Relaxed structures: P-4m2 CdZnTe2(001) [zincblende (100)] on Pnma BaCeO3(010)

2 cells of CdZnTe2(001) on 1 of BaCeO3(010), with [110] along [100]; the film is strained by −0.5% and −0.9% in the plane and +0.9% along its normal. The learned potential PET-MAD placed the film on the substrate, for up to three pairs of terminations. DFT then relaxed up to 6 Å on each side of the interface, with the rest of the substrate held and the rest of the film rigid, and the same atoms of each slab alone.

The interface (10 Ba, 8 Cd, 10 Ce, 30 O, 16 Te and 8 Zn atoms), relaxed in r2SCAN+rVV10:
82
Lattice="6.2092 0 0 0 6.2326 0 0 0 60.48" pbc="T T F"
Ce 3.08 3.145 7.519
O 1.5 4.64 7.509
O 4.603 4.708 7.502
Ce 6.184 6.206 7.521
O 1.541 1.547 7.876
O 4.648 1.566 7.875
Ba 3.062 0.01 9.57
Ba 6.165 3.111 9.568
O 3.13 3.499 9.667
O 0.017 5.848 9.667
O 4.423 1.337 11.547
O 1.32 1.777 11.544
Ce 0 0 11.862
Ce 3.105 3.116 11.862
O 4.842 4.493 12.235
O 1.737 4.856 12.235
O 6.108 0.496 14.053
O 3.003 2.62 14.053
Ba 0.14 3.158 14.053
Ba 3.244 6.191 14.053
O 4.842 4.493 15.871
O 1.737 4.856 15.871
Ce 0 0 16.244
Ce 3.105 3.116 16.244
O 4.472 1.377 16.617
O 1.368 1.74 16.617
Ba 2.965 0.041 18.435
Ba 6.07 3.075 18.435
O 3.206 3.612 18.435
O 0.101 5.737 18.435
O 4.472 1.377 20.253
O 1.368 1.74 20.253
Ce 0 0 20.626
Ce 3.105 3.116 20.626
O 4.842 4.493 21
O 1.737 4.856 21
O 6.079 0.482 22.817
O 3 2.63 22.826
Ba 0.155 3.158 22.825
Ba 3.256 6.201 22.804
O 1.862 4.933 24.659
O 4.93 4.361 24.774
Ce 6.193 0.014 25.027
Ce 3.084 3.108 25.027
O 4.34 1.303 25.42
O 1.264 1.867 25.36
O 0.286 5.714 27.019
Ba 2.839 0.003 27.147
Ba 6.038 3.224 27.129
O 3.112 3.51 27.31
Zn 3.017 3.381 29.197
Te 1.341 1.701 30.13
Te 4.678 5.077 30.177
Cd 2.986 0.236 31.934
Cd 6.093 3.366 31.914
Te 4.534 1.819 33.653
Te 1.426 4.923 33.66
Zn 6.089 0.259 35.128
Zn 2.985 3.375 35.128
Te 1.432 1.817 36.603
Te 4.537 4.933 36.603
Cd 2.985 0.259 38.346
Cd 6.089 3.375 38.346
Te 4.537 1.817 40.089
Te 1.432 4.933 40.089
Zn 6.089 0.259 41.564
Zn 2.985 3.375 41.564
Te 1.432 1.817 43.04
Te 4.537 4.933 43.04
Cd 2.985 0.259 44.782
Cd 6.089 3.375 44.782
Te 4.537 1.817 46.525
Te 1.432 4.933 46.525
Zn 6.089 0.259 48.001
Zn 2.985 3.375 48.001
Te 1.428 1.809 49.461
Te 4.546 4.939 49.461
Cd 2.99 0.259 51.221
Cd 6.1 3.38 51.219
Zn 6.087 0.264 53.015
Te 4.364 1.999 53.01
Te 1.608 4.764 53.018

The strained slab of P-4m2 CdZnTe2(001) [zincblende (100)] alone (8 Cd, 16 Te and 8 Zn atoms), relaxed in r2SCAN+rVV10:
32
Lattice="6.2092 0 0 0 6.2326 0 0 0 36" pbc="T T F"
Te 1.271 1.64 6.546
Zn 2.995 3.375 6.544
Te 4.725 5.104 6.549
Cd 2.992 0.252 8.341
Cd 6.096 3.366 8.341
Te 4.543 1.811 10.099
Te 1.45 4.916 10.098
Zn 6.104 0.249 11.565
Zn 2.999 3.366 11.565
Te 1.447 1.808 13.041
Te 4.551 4.924 13.041
Cd 2.999 0.249 14.784
Cd 6.104 3.366 14.784
Te 4.551 1.808 16.526
Te 1.447 4.924 16.526
Zn 6.104 0.249 18.002
Zn 2.999 3.366 18.002
Te 1.447 1.808 19.478
Te 4.551 4.924 19.478
Cd 2.999 0.249 21.22
Cd 6.104 3.366 21.22
Te 4.551 1.808 22.963
Te 1.447 4.924 22.963
Zn 6.104 0.249 24.439
Zn 2.999 3.366 24.439
Te 1.443 1.799 25.899
Te 4.561 4.929 25.899
Cd 3.005 0.249 27.659
Cd 6.114 3.37 27.657
Te 4.378 1.99 29.447
Zn 6.102 0.254 29.453
Te 1.623 4.754 29.456

The interface (10 Ba, 8 Cd, 10 Ce, 30 O, 16 Te and 8 Zn atoms), relaxed in r2SCAN+rVV10:
82
Lattice="6.2092 0 0 0 6.2326 0 0 0 60.48" pbc="T T F"
Ba 5.971 3.268 7.397
O 3.321 3.578 7.356
O 0.221 5.765 7.356
Ba 2.868 6.078 7.4
O 4.304 1.198 9.109
O 1.199 1.917 9.111
Ce 6.197 0.03 9.453
Ce 3.092 3.086 9.453
O 5.048 4.304 9.715
O 1.945 5.045 9.717
O 6.076 0.482 11.675
O 2.976 2.635 11.676
Ba 0.153 3.139 11.707
Ba 3.259 6.213 11.709
O 4.842 4.493 13.513
O 1.737 4.856 13.513
Ce 0 0 13.886
Ce 3.105 3.116 13.886
O 4.472 1.377 14.259
O 1.368 1.74 14.259
Ba 2.965 0.041 16.077
Ba 6.07 3.075 16.077
O 3.206 3.612 16.077
O 0.101 5.737 16.077
O 4.472 1.377 17.895
O 1.368 1.74 17.895
Ce 0 0 18.268
Ce 3.105 3.116 18.268
O 4.842 4.493 18.642
O 1.737 4.856 18.642
O 6.108 0.496 20.46
O 3.003 2.62 20.46
Ba 0.14 3.158 20.46
Ba 3.244 6.191 20.46
O 4.842 4.493 22.278
O 1.737 4.856 22.278
Ce 0.006 0.016 22.639
Ce 3.121 3.103 22.637
O 4.443 1.349 22.897
O 1.357 1.752 23.03
Ba 6.126 3.122 24.89
O 3.353 3.535 24.868
O 5.957 5.823 24.866
Ba 3.122 6.231 24.869
O 1.537 1.544 26.475
O 4.636 1.558 26.646
O 1.512 4.649 26.802
Ce 0.021 0.022 26.972
Ce 3.038 3.087 26.971
O 4.622 4.683 27.474
Zn 4.62 4.687 29.389
Te 0.089 0.138 30.314
Te 2.946 2.999 30.314
Cd 4.625 1.572 32.061
Cd 1.519 4.687 32.054
Te 3.078 0.005 33.79
Te 6.177 3.131 33.791
Zn 1.524 1.568 35.26
Zn 4.628 4.684 35.26
Te 6.181 0.01 36.736
Te 3.076 3.126 36.736
Cd 4.628 1.568 38.479
Cd 1.524 4.684 38.479
Te 3.076 0.01 40.221
Te 6.181 3.126 40.221
Zn 1.524 1.568 41.697
Zn 4.628 4.684 41.697
Te 6.181 0.01 43.173
Te 3.076 3.126 43.173
Cd 4.628 1.568 44.915
Cd 1.524 4.684 44.915
Te 3.076 0.01 46.658
Te 6.181 3.126 46.658
Zn 1.524 1.568 48.134
Zn 4.628 4.684 48.134
Te 6.19 0.016 49.594
Te 3.072 3.118 49.594
Cd 4.634 1.568 51.354
Cd 1.534 4.689 51.352
Zn 1.522 1.573 53.148
Te 6.008 3.309 53.142
Te 3.252 6.073 53.151
